Relaxed surfaces of BaCu2O4 (P4/mbm)

Miller indices refer to the conventional cell with roughly a = 6.5 Å, c = 5.3 Å. A slab's termination, or an adsorbate's site, needn't be the most stable one. Unless it was free, the lattice is the bulk crystal's, which may come from another functional.

A (100) slab (4 Ba, 8 Cu and 16 O atoms), relaxed in r2SCAN+U:
28
Lattice="5.3142 0 0 0 6.4718 0 0 0 27.2648" pbc="T T F"
O 1.336 4.292 8.13
O 3.979 4.292 8.13
Cu 0 3.246 8.738
Cu 2.657 3.284 8.845
Ba 0 6.407 8.901
O 1.306 2.253 9.525
O 4.008 2.253 9.525
O 1.31 5.575 11.213
O 4.005 5.575 11.213
Ba 0 3.197 11.941
Cu 0 6.445 12.103
Cu 2.657 6.453 12.089
O 1.314 0.869 12.96
O 4 0.869 12.96
O 1.314 4.105 14.305
O 4 4.105 14.305
Cu 0 3.209 15.162
Cu 2.657 3.217 15.175
Ba 0 6.433 15.323
O 1.31 2.339 16.052
O 4.005 2.339 16.052
O 1.306 5.489 17.74
O 4.008 5.489 17.74
Cu 2.657 0.049 18.42
Ba 0 3.171 18.364
Cu 0 0.01 18.527
O 1.336 1.056 19.134
O 3.979 1.056 19.134

A (101) slab (6 Ba, 12 Cu and 24 O atoms), relaxed in r2SCAN+U with the first 16 atoms held:
42
Lattice="6.4718 0 0 0 8.374 0 0 0 28.1457" pbc="T T F"
O 4.114 3.526 12.007
O 5.593 7.734 12.032
Cu 0 0.872 12.489
Ba 3.236 0.872 12.489
Cu 3.236 5.059 12.489
O 0.879 2.383 12.945
O 2.357 6.591 12.97
O 5.593 1.025 14.06
O 4.114 5.233 14.085
Cu 0 2.558 14.542
Ba 0 6.745 14.542
Cu 3.236 6.745 14.542
O 0.879 4.09 15.024
O 2.357 8.257 14.999
O 5.593 2.732 16.139
O 4.114 6.899 16.114
O 3.521 0.043 7.525
Cu 5.169 8.014 8.07
Cu 3.192 1.573 8.442
O 0.437 7.875 8.617
Ba 2.491 6.321 8.693
O 2.361 3.255 8.829
O 4.863 6.806 9.554
O 4.259 1.941 9.997
Cu 6.204 7.807 10.296
Cu 3.276 3.407 10.387
Ba 0.086 3.278 10.504
O 0.925 0.687 10.938
O 2.297 4.852 10.92
Cu 3.234 0.055 16.591
Cu 6.462 4.269 16.587
Ba 3.212 4.315 16.743
O 2.247 1.537 17.022
O 0.909 5.785 16.957
O 4.104 0.318 18.183
O 5.566 4.481 18.156
Ba 6.326 1.709 18.508
Cu 0.01 6.061 18.528
Cu 3.009 1.669 18.638
O 2.085 3.041 19.053
O 0.653 7.554 19.334
O 6.072 7.003 20.047

A (102) slab (10 Ba, 20 Cu and 40 O atoms), relaxed in r2SCAN+U with the first 28 atoms held:
70
Lattice="6.4718 0 0 0 13.992 0 0 0 27.5578" pbc="T T F"
O 0.879 0.336 11.587
O 0.879 7.344 11.617
Cu 3.236 3.027 11.935
Ba 0 10.023 11.935
Cu 3.236 10.023 11.935
O 5.593 5.719 12.284
O 5.593 12.703 12.254
O 2.357 4.351 12.846
O 2.357 11.335 12.816
Cu 0 0.034 13.164
Cu 0 7.03 13.164
Ba 3.236 7.03 13.164
O 4.114 2.725 13.513
O 4.114 9.709 13.483
O 0.879 8.341 14.045
O 0.879 1.357 14.075
Ba 0 4.037 14.393
Cu 3.236 4.037 14.393
Cu 3.236 11.033 14.393
O 5.593 6.716 14.712
O 5.593 13.724 14.742
O 2.357 5.348 15.274
O 2.357 12.356 15.304
Cu 0 1.043 15.622
Ba 3.236 1.043 15.622
Cu 0 8.039 15.622
O 4.114 3.722 15.941
O 4.114 10.731 15.971
O 3.256 9.185 7.62
O 4.264 1.534 8.021
O 2.233 3.09 8.029
O 3.964 8.071 8.105
Cu 5.733 7.607 8.453
Cu 4.884 13.971 8.55
Ba 2.885 5.487 8.703
O 0.124 0.216 9.077
O 0.705 6.779 9.107
Cu 3.219 2.353 9.311
Ba 6.402 2.851 9.503
Cu 3.345 9.177 9.454
O 5.015 12.431 9.553
O 5.175 5.158 9.678
O 2.303 3.426 10.443
O 2.384 10.432 10.392
Cu 6.292 6.214 10.613
Cu 6.184 13.35 10.613
O 4.094 1.761 10.852
O 4.115 8.707 11.06
Ba 3.108 13.223 11.21
Ba 6.344 11.836 16.348
O 0.879 2.36 16.498
O 0.858 9.306 16.706
Cu 3.056 4.853 16.945
Cu 2.948 11.708 16.945
O 5.539 7.64 17.115
O 5.619 0.635 17.166
O 1.939 5.909 17.879
O 1.779 12.627 18.005
Cu 0.109 1.889 18.103
Ba 3.166 8.215 18.055
Cu 6.455 8.714 18.247
O 3.941 4.287 18.451
O 3.36 10.851 18.481
Ba 6.121 5.58 18.855
Cu 1.648 11.088 19.008
Cu 2.497 3.46 19.105
O 0.728 2.996 19.453
O 5.469 7.977 19.529
O 1.028 9.533 19.537
O 0.02 1.882 19.938

A (112) slab (10 Ba, 20 Cu and 40 O atoms), relaxed in r2SCAN+U with the first 28 atoms held:
70
Lattice="9.1525 0 0 0 10.5834 0 0 0 26.6929" pbc="T T F"
Cu 2.288 2.024 11.361
Cu 6.864 2.024 11.361
Cu 2.288 7.315 11.361
Cu 6.864 7.315 11.361
O 2.288 3.773 11.899
O 6.864 9.049 11.872
O 5.622 2.699 12.523
O 8.107 2.699 12.523
Ba 0 5.337 12.509
Ba 4.576 5.337 12.509
O 1.046 7.975 12.496
O 3.531 7.975 12.496
O 2.288 1.624 13.147
O 6.864 6.9 13.12
Cu 2.288 3.358 13.658
Cu 6.864 3.358 13.658
Cu 2.288 8.65 13.658
Cu 6.864 8.65 13.658
O 2.288 5.091 14.17
O 6.864 10.399 14.197
Ba 0 1.379 14.807
Ba 4.576 1.379 14.807
O 5.622 4.017 14.794
O 8.107 4.017 14.794
O 1.046 9.325 14.821
O 3.531 9.325 14.821
O 2.288 2.943 15.417
O 6.864 8.25 15.445
O 1.587 5.089 7.652
O 2.989 5.089 7.652
O 5.433 0.479 7.965
O 8.296 0.479 7.965
Ba 4.662 2.945 8.335
Ba 9.067 2.945 8.335
O 6.864 4.272 8.387
O 2.288 9.498 8.777
Cu 6.864 0.829 8.969
Cu 2.288 0.583 9.139
Cu 6.864 5.856 9.131
Cu 2.288 5.965 9.098
O 2.288 2.374 9.521
O 6.864 7.647 9.569
Ba 4.651 9.29 10.019
Ba 9.077 9.29 10.019
O 5.619 1.349 10.227
O 8.11 1.349 10.227
O 1.022 6.609 10.242
O 3.554 6.609 10.242
O 2.288 0.259 10.914
O 6.864 5.544 10.942
Cu 6.864 4.76 15.921
Cu 2.288 4.61 15.968
Cu 6.864 10.001 15.962
Cu 2.288 10.115 15.957
O 6.864 1.185 16.345
O 2.288 6.311 16.57
O 1.085 0.42 16.988
O 3.492 0.42 16.988
Ba 4.578 7.82 17.02
Ba 9.151 7.82 17.02
O 5.68 5.246 17.25
O 8.048 5.246 17.25
Cu 2.288 1.893 17.4
O 2.288 3.862 17.685
O 6.864 9.694 17.757
Cu 6.864 0.939 18.168
Cu 6.864 4.166 18.196
Cu 2.288 5.626 18.272
O 2.288 7.285 18.711
O 6.864 2.542 18.912

A (212) slab (12 Ba, 24 Cu and 48 O atoms), relaxed in r2SCAN+U with the first 32 atoms held:
84
Lattice="8.374 0 0 3.3724 13.5795 0 0 0 27.4834" pbc="T T F"
O 9.363 12.416 11.73
O 4.848 2.204 11.815
O 7.656 5.618 11.754
O 6.514 8.987 11.838
Cu 3.315 1.221 12.008
Ba 7.503 1.221 12.008
Cu 5.002 8.011 12.008
O 1.783 0.238 12.201
O 3.49 7.035 12.178
O 9.014 3.606 12.285
O 10.721 10.404 12.262
Cu 7.503 4.306 12.987
Ba 5.002 11.095 12.987
Cu 9.189 11.095 12.987
O 5.991 5.005 13.688
O 7.656 11.787 13.711
O 3.141 1.576 13.796
O 4.848 8.373 13.772
Cu 1.629 0.6 13.965
Cu 3.315 7.39 13.965
Ba 7.503 7.39 13.965
O 3.49 13.204 14.135
O 7.349 2.993 14.219
O 1.783 6.407 14.159
O 9.014 9.775 14.243
Ba 1.629 3.684 14.944
Cu 5.816 3.684 14.944
Cu 7.503 10.474 14.944
O 5.991 11.173 15.645
O 1.475 0.962 15.729
O 4.284 4.376 15.669
O 3.141 7.744 15.753
Ba 2.673 1.792 7.9
O 8.66 2.29 8.023
O 9.726 10.069 8.032
Cu 8.285 9.139 8.132
O 5.76 12.745 8.245
O 5.358 1.217 8.34
O 6.763 8.247 8.263
Cu 7.04 1.924 8.358
O 3.695 4.173 8.366
Cu 2.404 5.092 9.016
Ba 8.25 12.207 9.129
Cu 4.331 12.464 9.179
O 9.572 6.21 9.761
O 11.061 13.022 9.767
O 6.589 2.741 9.906
O 8.151 9.545 9.871
Cu 6.615 8.582 10.032
Cu 5.051 1.782 10.063
Ba 2.438 8.584 10.077
O 3.547 0.825 10.247
O 5.07 7.637 10.243
O 4.043 11.063 10.312
O 2.426 4.201 10.552
Ba 5.076 4.95 10.822
Cu 10.876 11.716 11.015
Cu 9.249 4.967 11.089
Cu 8.273 0.063 15.926
O 8.436 5.83 16.049
Cu 1.674 6.653 15.963
O 10.009 12.933 16.057
Ba 7.464 13.53 16.113
O 7.158 9.115 16.185
O 5.572 2.376 16.271
Cu 5.576 9.905 16.81
Cu 4.179 3.262 17.041
O 3.956 10.694 17.029
Ba 9.678 9.479 17.096
O 2.807 4.315 17.532
Ba 4.766 6.486 17.482
O 8.654 11.675 17.647
O 8.135 0.267 17.739
Cu 8.555 5.401 17.846
O 9.952 6.692 17.783
Cu 10.266 12.451 17.78
O 6.83 4.87 17.902
O 5.093 8.961 18.337
Ba 6.945 2.443 18.549
O 3.87 2.331 18.588
Cu 3.9 10.288 18.75
Cu 2.289 3.247 18.852
O 9.091 4.023 19.089
O 10.92 11.315 19.134

A (212) slab (12 Ba, 24 Cu and 48 O atoms), relaxed in r2SCAN+U with the first 32 atoms held:
84
Lattice="8.374 0 0 3.3724 13.5795 0 0 0 27.6282" pbc="T T F"
O 7.656 5.618 11.838
O 9.363 12.416 11.815
O 4.848 2.204 11.899
O 6.514 8.987 11.922
Cu 3.315 1.221 12.092
Ba 7.503 1.221 12.092
Cu 5.002 8.011 12.092
O 1.783 0.238 12.285
O 3.49 7.035 12.262
O 10.721 10.404 12.346
O 9.014 3.606 12.37
Cu 7.503 4.306 13.071
Ba 5.002 11.095 13.071
Cu 9.189 11.095 13.071
O 5.991 5.005 13.772
O 7.656 11.787 13.796
O 3.141 1.576 13.88
O 4.848 8.373 13.856
Cu 1.629 0.6 14.049
Cu 3.315 7.39 14.049
Ba 7.503 7.39 14.049
O 1.783 6.407 14.243
O 3.49 13.204 14.219
O 7.349 2.993 14.303
O 9.014 9.775 14.327
Ba 1.629 3.684 15.028
Cu 5.816 3.684 15.028
Cu 7.503 10.474 15.028
O 5.991 11.173 15.729
O 1.475 0.962 15.813
O 4.284 4.376 15.753
O 3.141 7.744 15.837
Ba 2.767 1.768 7.963
O 9.701 10.001 8.087
Cu 8.307 9.024 8.226
O 0.436 0.863 8.301
O 5.285 1.097 8.42
O 3.701 4.227 8.431
O 6.824 8.072 8.387
O 5.738 12.71 8.475
Cu 7.088 1.257 8.577
Cu 2.443 5.155 9.123
Cu 4.12 12.846 9.209
Ba 8.017 12.09 9.378
O 6.68 2.546 9.888
O 9.603 6.252 9.881
O 10.804 13.072 9.874
O 8.21 9.413 9.973
Cu 5.067 1.735 10.137
Cu 6.657 8.486 10.14
Ba 2.509 8.659 10.149
O 3.512 0.863 10.328
O 5.082 7.6 10.339
O 4.097 11.305 10.312
O 2.416 4.192 10.614
Ba 5.099 4.894 10.901
Cu 10.867 11.74 11.074
Cu 9.257 4.979 11.183
Cu 8.292 0 16.016
Cu 9.997 6.761 16.018
O 8.478 5.766 16.122
O 7.294 9.132 16.236
Ba 7.46 13.554 16.176
O 5.646 2.394 16.325
O 10.167 12.585 16.26
Ba 10.069 9.921 16.883
Cu 5.762 9.847 16.968
Cu 4.176 3.145 17.059
O 4.196 10.591 17.63
O 8.082 0.477 17.74
O 2.71 3.986 17.721
Ba 4.401 6.337 17.732
O 9.757 7.091 17.789
Cu 8.206 6.102 17.877
O 8.634 11.861 17.944
Cu 10.001 12.969 18.077
O 6.731 5.281 18.26
O 5.629 8.562 18.312
O 3.972 1.924 18.371
Ba 6.967 2.552 18.853
Cu 2.389 2.672 18.914
Cu 4.719 9.863 19.205
O 0.928 3.101 19.649
O 6.662 0.068 19.661
